Relaxed structures: Pnma SrIn2O4(001) on P42/mnm SnO2(110)

2 cells of SrIn2O4(001) on 3 of SnO2(110), with [010] along [001]; the film is strained by +2.6% and −2.1% in the plane and +0.0% along its normal. The learned potential PET-MAD placed the film on the substrate, for up to three pairs of terminations. DFT then relaxed up to 6 Å on each side of the interface, with the rest of the substrate held and the rest of the film rigid, and the same atoms of each slab alone.

The interface (32 In, 136 O, 36 Sn and 16 Sr atoms), relaxed in r2SCAN+rVV10:
220
Lattice="3.2048 0 0 0 20.1608 0 0 0 56" pbc="T T F"
O 3.204 0 6.849
O 3.204 6.721 6.849
O 3.204 13.441 6.849
O 1.602 2.111 8.022
O 1.602 4.6 8.02
Sn 1.602 6.716 8.015
O 1.602 8.831 8.022
O 1.602 11.32 8.02
Sn 1.602 13.437 8.015
O 1.602 15.552 8.022
O 1.602 18.04 8.02
Sn 1.602 20.157 8.015
Sn 3.204 3.356 8.285
Sn 3.204 10.076 8.285
Sn 3.204 16.796 8.285
O 0.001 6.716 9.462
O 0.001 13.437 9.462
O 0.001 20.157 9.462
O 3.204 3.359 10.278
O 3.204 10.08 10.278
O 3.204 16.8 10.278
Sn 0 6.718 11.509
Sn 0 13.438 11.509
Sn 0 20.158 11.509
O 1.603 1.313 11.555
Sn 1.602 3.358 11.598
O 1.602 5.403 11.557
O 1.603 8.033 11.555
Sn 1.602 10.078 11.598
O 1.602 12.123 11.557
O 1.603 14.753 11.555
Sn 1.602 16.798 11.598
O 1.602 18.843 11.557
O 0 3.36 12.854
O 0 10.08 12.854
O 0 16.801 12.854
O 0 0 13.602
O 0 6.72 13.602
O 0 13.441 13.602
Sn 1.602 0 14.909
O 1.602 2.054 14.909
Sn 0 3.36 14.909
O 1.602 4.666 14.909
Sn 1.602 6.72 14.909
O 1.602 8.774 14.909
Sn 0 10.08 14.909
O 1.602 11.386 14.909
Sn 1.602 13.441 14.909
O 1.602 15.495 14.909
Sn 0 16.801 14.909
O 1.602 18.107 14.909
O 0 0 16.215
O 0 6.72 16.215
O 0 13.441 16.215
O 0 3.36 16.963
O 0 10.08 16.963
O 0 16.801 16.963
Sn 0 0 18.269
O 1.602 1.306 18.269
Sn 1.602 3.36 18.269
O 1.602 5.414 18.269
Sn 0 6.72 18.269
O 1.602 8.026 18.269
Sn 1.602 10.08 18.269
O 1.602 12.134 18.269
Sn 0 13.441 18.269
O 1.602 14.747 18.269
Sn 1.602 16.801 18.269
O 1.602 18.855 18.269
O 0 3.36 19.575
O 0 10.08 19.575
O 0 16.801 19.575
O 0 0 20.323
O 0 6.72 20.323
O 0 13.441 20.323
O 1.584 15.536 21.499
O 1.591 2.057 21.633
Sn 3.199 3.362 21.584
O 1.601 4.673 21.593
O 1.616 11.388 21.575
Sn 1.618 13.483 21.574
Sn 3.179 16.797 21.628
Sn 1.615 6.716 21.653
O 1.622 8.78 21.685
Sn 0.018 10.085 21.67
O 1.571 18.113 21.69
Sn 1.574 20.158 21.657
O 0.031 13.772 22.803
O 3.147 0.01 22.983
O 0.028 6.682 22.992
O 3.2 3.44 23.602
O 3.079 16.61 23.688
O 0.077 9.928 23.843
O 1.724 12.102 24.104
Sn 0.089 13.228 24.725
Sn 1.601 3.363 24.887
Sn 1.427 16.622 25.025
O 1.412 18.722 25.005
O 1.472 1.258 25.084
Sn 0.086 6.814 25.076
O 1.677 8.08 25.061
Sn 1.682 10.298 25.078
Sn 3.033 20.046 25.07
O 1.683 5.47 25.245
O 1.623 14.461 25.294
O 0.269 11.741 26.136
O 0.015 3.338 26.157
O 2.984 16.557 26.287
O 1.964 9.791 27.043
O 2.724 20.036 27.125
O 0.312 6.898 27.362
Sr 2.024 12.394 27.943
Sr 2.215 2.271 27.978
In 2.029 5.688 28.235
In 0.397 9.064 28.243
In 2.478 15.902 28.329
In 0.934 19.265 28.452
O 0.602 14.237 28.573
O 0.903 17.199 28.601
O 0.538 4.237 28.663
O 0.466 11.055 29.327
O 0.697 1.185 29.429
O 2.051 8.633 29.673
O 2.425 19.018 29.958
O 2.153 5.797 30.376
O 2.295 15.698 30.508
In 2.112 10.73 30.773
In 0.663 14.305 30.835
In 2.299 0.772 30.892
In 0.59 4.286 30.854
Sr 0.531 7.504 31.333
Sr 0.739 17.533 31.252
O 2.197 12.845 31.439
O 2.22 2.939 31.462
O 0.536 10.095 32.031
O 0.687 0.276 32.177
O 0.619 5.173 32.817
O 0.619 15.254 32.817
O 2.221 7.892 33.402
O 2.221 17.972 33.402
Sr 0.619 2.456 33.572
Sr 0.619 12.536 33.572
In 0.618 9.282 34.03
In 0.618 19.362 34.03
In 2.221 5.761 34.107
In 2.221 15.841 34.107
O 2.221 0.704 34.471
O 2.221 10.784 34.471
O 2.221 3.727 35.068
O 2.221 13.807 35.068
O 0.619 6.135 35.581
O 0.619 16.216 35.581
O 0.618 9.161 36.178
O 0.618 19.241 36.178
In 0.618 4.103 36.543
In 0.618 14.183 36.543
In 2.221 0.583 36.619
In 2.221 10.663 36.619
Sr 2.222 7.408 37.077
Sr 2.222 17.489 37.077
O 0.619 1.972 37.246
O 0.619 12.053 37.246
O 2.221 4.69 37.833
O 2.221 14.77 37.833
O 2.22 9.731 38.575
O 2.22 19.811 38.575
O 0.619 7.012 39.159
O 0.619 17.093 39.159
Sr 2.22 2.368 39.329
Sr 2.22 12.448 39.329
In 2.222 5.623 39.789
In 2.222 15.703 39.789
In 0.618 9.143 39.864
In 0.618 19.223 39.864
O 0.618 4.119 40.228
O 0.618 14.2 40.228
O 0.619 1.097 40.826
O 0.619 11.178 40.826
O 2.22 8.768 41.339
O 2.22 18.849 41.339
O 2.222 5.742 41.936
O 2.222 15.823 41.936
In 2.221 0.721 42.3
In 2.221 10.802 42.3
In 0.619 4.24 42.375
In 0.619 14.32 42.375
Sr 0.618 7.495 42.835
Sr 0.618 17.576 42.835
O 2.221 2.851 43.005
O 2.221 12.931 43.005
O 0.619 0.134 43.589
O 0.619 10.214 43.589
O 0.62 5.197 44.29
O 0.62 15.278 44.29
O 2.22 7.922 44.924
O 2.22 18.003 44.924
Sr 0.619 2.485 45.121
Sr 0.619 12.565 45.121
In 2.223 5.729 45.589
In 0.618 9.259 45.553
In 2.223 15.81 45.589
In 0.618 19.34 45.553
O 2.222 0.628 45.968
O 2.222 10.708 45.968
O 2.222 3.759 46.554
O 2.222 13.839 46.554
O 0.62 6.318 46.948
O 0.62 16.398 46.948
O 0.619 9.25 48
O 0.619 19.331 48
In 2.221 0.754 48.079
In 2.221 10.835 48.079
In 0.62 4.135 48.175
In 0.62 14.215 48.175
Sr 2.223 7.287 48.431
Sr 2.223 17.367 48.431
O 0.619 1.994 48.521
O 0.619 12.075 48.521
O 2.224 5.03 49.15
O 2.224 15.11 49.15

The strained slab of Pnma SrIn2O4(001) alone (32 In, 64 O and 16 Sr atoms), relaxed in r2SCAN+rVV10:
112
Lattice="3.2048 0 0 0 20.1608 0 0 0 35.84" pbc="T T F"
O 2.216 10.057 6.972
O 2.216 20.138 6.972
O 0.613 7.027 7.601
O 0.613 17.107 7.601
Sr 2.216 2.239 7.69
Sr 2.216 12.32 7.689
In 2.216 5.787 8.047
In 0.614 9.164 7.961
In 2.216 15.867 8.047
In 0.613 19.245 7.961
O 0.613 4.202 8.132
O 0.613 14.282 8.132
O 0.613 1.264 9.171
O 0.613 11.344 9.171
O 2.215 8.792 9.573
O 2.215 18.872 9.573
O 2.215 5.669 10.153
O 2.216 15.749 10.153
In 2.215 0.689 10.537
In 2.216 10.769 10.537
In 0.613 4.225 10.58
In 0.613 14.305 10.58
Sr 0.613 7.524 11.015
Sr 0.613 17.605 11.015
O 2.215 2.879 11.19
O 2.216 12.96 11.19
O 0.613 0.151 11.829
O 0.613 10.232 11.829
O 0.613 5.171 12.534
O 0.613 15.251 12.534
O 2.215 7.889 13.119
O 2.215 17.97 13.119
Sr 0.613 2.454 13.29
Sr 0.613 12.534 13.29
In 0.612 9.279 13.747
In 0.612 19.36 13.747
In 2.215 5.758 13.824
In 2.215 15.839 13.824
O 2.215 0.701 14.188
O 2.215 10.782 14.188
O 2.215 3.725 14.786
O 2.215 13.805 14.786
O 0.613 6.133 15.298
O 0.613 16.213 15.298
O 0.612 9.158 15.895
O 0.612 19.239 15.895
In 2.215 0.58 16.336
In 0.612 4.1 16.26
In 2.215 10.661 16.336
In 0.612 14.18 16.26
Sr 2.215 7.406 16.794
Sr 2.215 17.486 16.794
O 0.612 1.97 16.963
O 0.612 12.05 16.963
O 2.215 4.687 17.55
O 2.215 14.768 17.55
O 2.214 9.729 18.291
O 2.214 19.809 18.291
O 0.613 7.01 18.876
O 0.613 17.09 18.876
Sr 2.214 2.365 19.046
Sr 2.214 12.446 19.046
In 2.216 5.62 19.506
In 2.216 15.701 19.506
In 0.612 9.14 19.581
In 0.612 19.221 19.581
O 0.612 4.117 19.945
O 0.612 14.197 19.945
O 0.612 1.095 20.543
O 0.612 11.175 20.543
O 2.214 8.766 21.056
O 2.214 18.846 21.056
O 2.215 5.74 21.653
O 2.215 15.82 21.653
In 2.215 0.719 22.017
In 2.215 10.799 22.017
In 0.613 4.237 22.092
In 0.613 14.318 22.092
Sr 0.612 7.493 22.552
Sr 0.612 17.573 22.552
O 2.215 2.848 22.722
O 2.215 12.929 22.722
O 0.613 0.131 23.306
O 0.613 10.212 23.306
O 0.614 5.195 24.007
O 0.614 15.275 24.007
O 2.214 7.92 24.641
O 2.214 18 24.641
Sr 0.613 2.482 24.838
Sr 0.613 12.563 24.838
In 2.216 5.727 25.306
In 0.612 9.257 25.27
In 2.216 15.807 25.306
In 0.612 19.337 25.27
O 2.216 0.625 25.685
O 2.216 10.706 25.685
O 2.216 3.756 26.271
O 2.216 13.837 26.271
O 0.614 6.315 26.665
O 0.614 16.395 26.665
O 0.613 9.248 27.717
O 0.613 19.328 27.717
In 2.215 0.752 27.796
In 2.215 10.832 27.796
In 0.614 4.132 27.892
In 0.614 14.212 27.892
Sr 2.216 7.284 28.148
Sr 2.216 17.364 28.148
O 0.613 1.992 28.238
O 0.613 12.072 28.238
O 2.217 5.027 28.867
O 2.217 15.108 28.867
